Relaxed structures: F-43m ZnS(111)B on Fm-3m CaF2(111)

4 cells of ZnS(111)B on 4 of CaF2(111), with [10-1] along [10-1]; the film is strained by +1.1% and +1.1% in the plane and −0.6% along its normal. The learned potential PET-MAD placed the film on the substrate, for up to three pairs of terminations. DFT then relaxed up to 6 Å on each side of the interface, with the rest of the substrate held and the rest of the film rigid, and the same atoms of each slab alone.

The interface (24 Ca, 48 F, 32 S and 32 Zn atoms), relaxed in r2SCAN+rVV10:
136
Lattice="7.6747 0 0 -3.8374 6.6465 0 0 0 56" pbc="T T F"
F 0.004 0.002 7.186
F 3.842 0.002 7.186
F -1.914 3.325 7.186
F 1.923 3.325 7.186
Ca 1.921 1.106 7.995
Ca 5.758 1.106 7.995
Ca 0.002 4.429 7.995
Ca 3.839 4.429 7.995
F 0.004 2.216 8.785
F 3.842 2.216 8.785
F -1.914 5.539 8.785
F 1.923 5.539 8.785
F 1.919 1.107 10.328
F 5.756 1.107 10.328
F 0 4.431 10.328
F 3.838 4.431 10.328
Ca -0.004 2.215 11.112
Ca 3.834 2.215 11.112
Ca -1.922 5.538 11.112
Ca 1.915 5.538 11.112
F 1.919 3.322 11.9
F 5.756 3.322 11.9
F 0 6.645 11.9
F 3.838 6.645 11.9
F 0 2.216 13.471
F 3.837 2.216 13.471
F -1.919 5.539 13.471
F 1.919 5.539 13.471
Ca 0 0 14.255
Ca 3.837 0 14.255
Ca -1.919 3.323 14.255
Ca 1.919 3.323 14.255
F 1.919 1.108 15.038
F 5.756 1.108 15.038
F 0 4.431 15.038
F 3.837 4.431 15.038
F 0 0 16.605
F 3.837 0 16.605
F -1.919 3.323 16.605
F 1.919 3.323 16.605
Ca 1.919 1.108 17.388
Ca 5.756 1.108 17.388
Ca 0 4.431 17.388
Ca 3.837 4.431 17.388
F 0 2.216 18.171
F 3.837 2.216 18.171
F -1.919 5.539 18.171
F 1.919 5.539 18.171
F 1.907 1.104 19.731
F 5.767 1.104 19.731
F -0.001 4.434 19.742
F 3.837 4.447 19.731
Ca -0.001 2.215 20.533
Ca 3.837 2.219 20.48
Ca -1.923 5.544 20.533
Ca 1.921 5.544 20.533
F 3.837 0.017 21.283
F 1.929 3.321 21.283
F 5.745 3.321 21.283
F -0.001 0.005 21.357
F 3.836 2.223 22.79
F -0.001 2.275 22.87
F -1.874 5.519 22.868
F 1.872 5.519 22.868
Ca 3.836 0.078 23.606
Ca 1.978 3.296 23.609
Ca 5.695 3.296 23.608
Ca -0.001 0.007 23.728
F 1.94 1.127 24.341
F 5.733 1.127 24.341
F 3.836 4.414 24.343
F -0.001 4.441 24.429
Zn -0.002 4.452 26.346
S -0.002 0.021 26.929
S -1.895 3.359 27.048
S 1.891 3.359 27.048
S -0.002 6.637 27.047
Zn 3.835 2.237 27.784
Zn -0.002 2.085 27.895
Zn -2.052 5.636 27.895
Zn 2.048 5.637 27.895
S 3.835 2.24 30.12
S -0.002 2.233 30.202
S -1.926 5.566 30.202
S 1.922 5.566 30.202
Zn 1.923 1.136 30.934
Zn 5.748 1.136 30.934
Zn 3.835 4.448 30.934
Zn -0.002 4.455 30.924
S 1.917 1.132 33.258
S 5.754 1.132 33.258
S -0.002 4.456 33.258
S 3.836 4.456 33.258
Zn -0.001 0.024 34.01
Zn 3.836 0.024 34.01
Zn -1.92 3.348 34.01
Zn 1.918 3.348 34.01
S -0.002 0.025 36.339
S 3.835 0.025 36.339
S -1.921 3.348 36.339
S 1.917 3.348 36.339
Zn -0.001 2.24 37.092
Zn 3.836 2.24 37.092
Zn -1.92 5.563 37.092
Zn 1.918 5.563 37.092
S -0.002 2.24 39.421
S 3.836 2.24 39.421
S -1.921 5.563 39.421
S 1.917 5.563 39.421
Zn 1.917 1.132 40.173
Zn 5.755 1.132 40.173
Zn -0.001 4.455 40.173
Zn 3.836 4.455 40.173
S 1.917 1.132 42.502
S 5.754 1.132 42.502
S -0.002 4.456 42.502
S 3.836 4.456 42.502
Zn -0.001 0.024 43.254
Zn 3.836 0.024 43.254
Zn -1.92 3.348 43.254
Zn 1.918 3.348 43.254
S -0.009 0.027 45.575
S 3.836 0.026 45.576
S -1.923 3.343 45.576
S 1.915 3.347 45.588
Zn -1.924 5.563 46.282
Zn -0.016 2.233 46.379
Zn 3.846 2.232 46.38
Zn 1.914 5.577 46.378
S -0.129 2.169 48.702
S 3.948 2.168 48.704
S -1.928 5.561 48.664
S 1.91 5.699 48.701
Zn 1.908 1.262 48.796
Zn 0.105 4.387 48.796
Zn 3.713 4.387 48.797

The strained slab of F-43m ZnS(111)B alone (32 S and 32 Zn atoms), relaxed in r2SCAN+rVV10:
64
Lattice="7.6747 0 0 -3.8374 6.6465 0 0 0 35.84" pbc="T T F"
Zn -0.006 4.476 6.66
S -0.003 0.045 7.347
S -1.858 3.406 7.433
S 1.847 3.407 7.432
S -0.004 6.615 7.433
Zn 3.831 2.261 8.056
Zn -0.005 2.098 8.312
Zn -2.063 5.665 8.313
Zn 2.055 5.665 8.312
S 3.836 2.257 10.432
S -0.001 2.253 10.611
S -1.923 5.582 10.611
S 1.921 5.582 10.611
Zn 1.937 1.16 11.313
Zn 5.735 1.16 11.313
Zn 3.836 4.45 11.313
Zn -0.001 4.472 11.315
S 1.921 1.143 13.642
S 5.758 1.143 13.642
S 0.002 4.466 13.642
S 3.84 4.466 13.642
Zn 0.003 0.035 14.395
Zn 3.84 0.035 14.395
Zn -1.916 3.358 14.395
Zn 1.922 3.358 14.395
S 0.002 0.035 16.724
S 3.84 0.035 16.724
S -1.916 3.359 16.724
S 1.921 3.359 16.724
Zn 0.003 2.251 17.476
Zn 3.84 2.251 17.476
Zn -1.916 5.574 17.476
Zn 1.922 5.574 17.476
S 0.002 2.251 19.805
S 3.84 2.251 19.805
S -1.916 5.574 19.805
S 1.921 5.574 19.805
Zn 1.922 1.143 20.558
Zn 5.759 1.143 20.558
Zn 0.003 4.466 20.558
Zn 3.84 4.466 20.558
S 1.921 1.143 22.887
S 5.758 1.143 22.887
S 0.002 4.466 22.887
S 3.84 4.466 22.887
Zn 0.003 0.035 23.639
Zn 3.84 0.035 23.639
Zn -1.916 3.358 23.639
Zn 1.922 3.358 23.639
S -0.005 0.037 25.96
S 3.84 0.037 25.96
S -1.919 3.353 25.96
S 1.92 3.358 25.973
Zn -1.92 5.574 26.667
Zn -0.012 2.244 26.764
Zn 3.85 2.243 26.765
Zn 1.918 5.588 26.763
S -1.924 5.572 29.049
S -0.125 2.179 29.087
S 3.952 2.179 29.089
S 1.914 5.71 29.086
Zn 1.912 1.273 29.18
Zn 0.109 4.398 29.181
Zn 3.717 4.397 29.181

The interface (24 Ca, 48 F, 32 S and 32 Zn atoms), relaxed in r2SCAN+rVV10:
136
Lattice="7.6747 0 0 -3.8374 6.6465 0 0 0 57.6" pbc="T T F"
F 0.004 0.002 6.873
F 3.842 0.002 6.873
F -1.914 3.325 6.873
F 1.923 3.325 6.873
Ca 1.921 1.106 7.683
Ca 5.758 1.106 7.683
Ca 0.002 4.429 7.683
Ca 3.839 4.429 7.683
F 0.004 2.216 8.473
F 3.842 2.216 8.473
F -1.914 5.539 8.473
F 1.923 5.539 8.473
F 1.919 1.107 10.015
F 5.756 1.107 10.015
F 0 4.431 10.015
F 3.838 4.431 10.015
Ca -0.004 2.215 10.799
Ca 3.834 2.215 10.799
Ca -1.922 5.538 10.799
Ca 1.915 5.538 10.799
F 1.919 3.322 11.588
F 5.756 3.322 11.588
F 0 6.645 11.588
F 3.838 6.645 11.588
F 0 2.216 13.159
F 3.837 2.216 13.159
F -1.919 5.539 13.159
F 1.919 5.539 13.159
Ca 0 0 13.942
Ca 3.837 0 13.942
Ca -1.919 3.323 13.942
Ca 1.919 3.323 13.942
F 1.919 1.108 14.725
F 5.756 1.108 14.725
F 0 4.431 14.725
F 3.837 4.431 14.725
F 0 0 16.292
F 3.837 0 16.292
F -1.919 3.323 16.292
F 1.919 3.323 16.292
Ca 1.919 1.108 17.075
Ca 5.756 1.108 17.075
Ca 0 4.431 17.075
Ca 3.837 4.431 17.075
F 0 2.216 17.859
F 3.837 2.216 17.859
F -1.919 5.539 17.859
F 1.919 5.539 17.859
F 1.917 1.105 19.423
F 5.755 1.108 19.427
F -0.004 4.433 19.423
F 3.839 4.433 19.423
Ca -0.007 2.213 20.204
Ca 3.841 2.213 20.204
Ca -1.92 5.539 20.219
Ca 1.917 5.544 20.204
F -1.921 3.335 21.003
F 1.917 3.323 20.965
F -3.83 6.641 21.003
F -0.012 6.641 21.002
F -0.008 2.213 22.526
F 3.839 2.213 22.527
F 1.915 5.545 22.526
F -1.921 5.539 22.6
Ca 1.915 3.324 23.263
Ca 3.839 0.003 23.355
Ca 7.666 0.003 23.355
Ca 5.753 3.318 23.355
F 5.752 1.108 24.087
F 1.914 1.182 24.148
F 3.77 4.395 24.147
F 0.061 4.394 24.15
S 3.879 0.032 26.44
S 7.612 0.032 26.44
S 5.745 3.265 26.44
Zn 1.908 0.668 27.28
Zn 5.746 1.11 27.285
Zn -0.392 4.653 27.279
Zn 4.208 4.654 27.28
S 1.906 1.13 29.56
S 5.744 1.109 29.619
S 0.006 4.422 29.559
S 3.806 4.422 29.559
Zn -0.026 2.209 30.327
Zn 3.838 2.209 30.327
Zn -1.932 5.54 30.337
Zn 1.906 5.556 30.327
S -0.012 2.216 32.656
S 3.825 2.216 32.656
S -1.931 5.54 32.656
S 1.906 5.54 32.656
Zn 3.825 0 33.408
Zn 7.662 0 33.408
Zn 1.906 3.323 33.408
Zn 5.744 3.323 33.408
S 3.825 0.001 35.737
S 7.662 0.001 35.737
S 1.906 3.324 35.737
S 5.744 3.324 35.737
Zn 1.906 1.108 36.49
Zn 5.744 1.108 36.49
Zn -0.012 4.431 36.49
Zn 3.825 4.431 36.49
S 1.906 1.109 38.819
S 5.744 1.109 38.819
S -0.012 4.432 38.819
S 3.825 4.432 38.819
Zn -0.012 2.215 39.571
Zn 3.825 2.215 39.571
Zn -1.931 5.539 39.571
Zn 1.906 5.539 39.571
S -0.012 2.216 41.9
S 3.825 2.216 41.9
S -1.931 5.54 41.9
S 1.906 5.54 41.9
Zn 3.825 0 42.652
Zn 7.662 0 42.652
Zn 1.906 3.323 42.652
Zn 5.744 3.323 42.652
S 3.817 0.007 44.951
S 5.744 3.324 45.008
S 1.949 3.391 44.984
S 3.788 6.579 44.984
Zn 1.865 1.133 45.546
Zn 5.73 1.097 45.708
Zn -0.008 4.45 45.713
Zn 3.882 4.399 45.966
S 1.817 1.163 47.806
S 5.677 1.101 48.061
S -0.042 4.497 48.066
Zn -0.067 2.25 48.172
S 3.958 4.353 48.399
Zn 1.988 5.491 48.451
Zn 3.627 1.918 49.135
Zn -1.783 5.864 49.141
S 3.187 0.369 50.718

The strained slab of F-43m ZnS(111)B alone (32 S and 32 Zn atoms), relaxed in r2SCAN+rVV10:
64
Lattice="7.6747 0 0 -3.8374 6.6465 0 0 0 38.4" pbc="T T F"
S 3.862 0.026 7.031
S 7.622 0.026 7.031
S 5.743 3.283 7.031
Zn 1.905 0.632 7.948
Zn 5.743 1.111 7.901
Zn -0.427 4.674 7.948
Zn 4.238 4.674 7.948
S 1.904 1.127 10.212
S 5.742 1.109 10.245
S 0.001 4.423 10.212
S 3.808 4.423 10.212
Zn -0.034 2.205 10.969
Zn 3.843 2.205 10.969
Zn -1.933 5.54 10.99
Zn 1.904 5.562 10.969
S -0.015 2.212 13.301
S 3.823 2.212 13.301
S -1.933 5.536 13.301
S 1.904 5.536 13.301
Zn 1.904 3.319 14.053
Zn 5.742 3.319 14.053
Zn -0.014 6.643 14.053
Zn 3.823 6.643 14.053
S 1.904 3.32 16.382
S 5.741 3.32 16.382
S -0.015 6.643 16.382
S 3.823 6.643 16.382
Zn 1.904 1.104 17.135
Zn 5.741 1.104 17.135
Zn -0.015 4.427 17.135
Zn 3.823 4.427 17.135
S 1.904 1.105 19.464
S 5.741 1.105 19.464
S -0.015 4.428 19.464
S 3.823 4.428 19.464
Zn -0.014 2.212 20.216
Zn 3.823 2.212 20.216
Zn -1.933 5.535 20.216
Zn 1.904 5.535 20.216
S -0.015 2.212 22.545
S 3.823 2.212 22.545
S -1.933 5.536 22.545
S 1.904 5.536 22.545
Zn 1.904 3.319 23.297
Zn 5.742 3.319 23.297
Zn -0.014 6.643 23.297
Zn 3.823 6.643 23.297
S 3.815 0.003 25.596
S 1.947 3.387 25.629
S 3.786 6.575 25.629
S 5.742 3.32 25.654
Zn 1.863 1.129 26.191
Zn 5.728 1.093 26.354
Zn -0.01 4.446 26.358
Zn 3.88 4.395 26.611
S 1.815 1.159 28.452
S 5.675 1.097 28.706
S -0.044 4.493 28.711
Zn -0.07 2.246 28.817
S 3.956 4.349 29.044
Zn 1.985 5.487 29.096
Zn 3.625 1.914 29.78
Zn -1.785 5.86 29.786
S 3.185 0.365 31.363
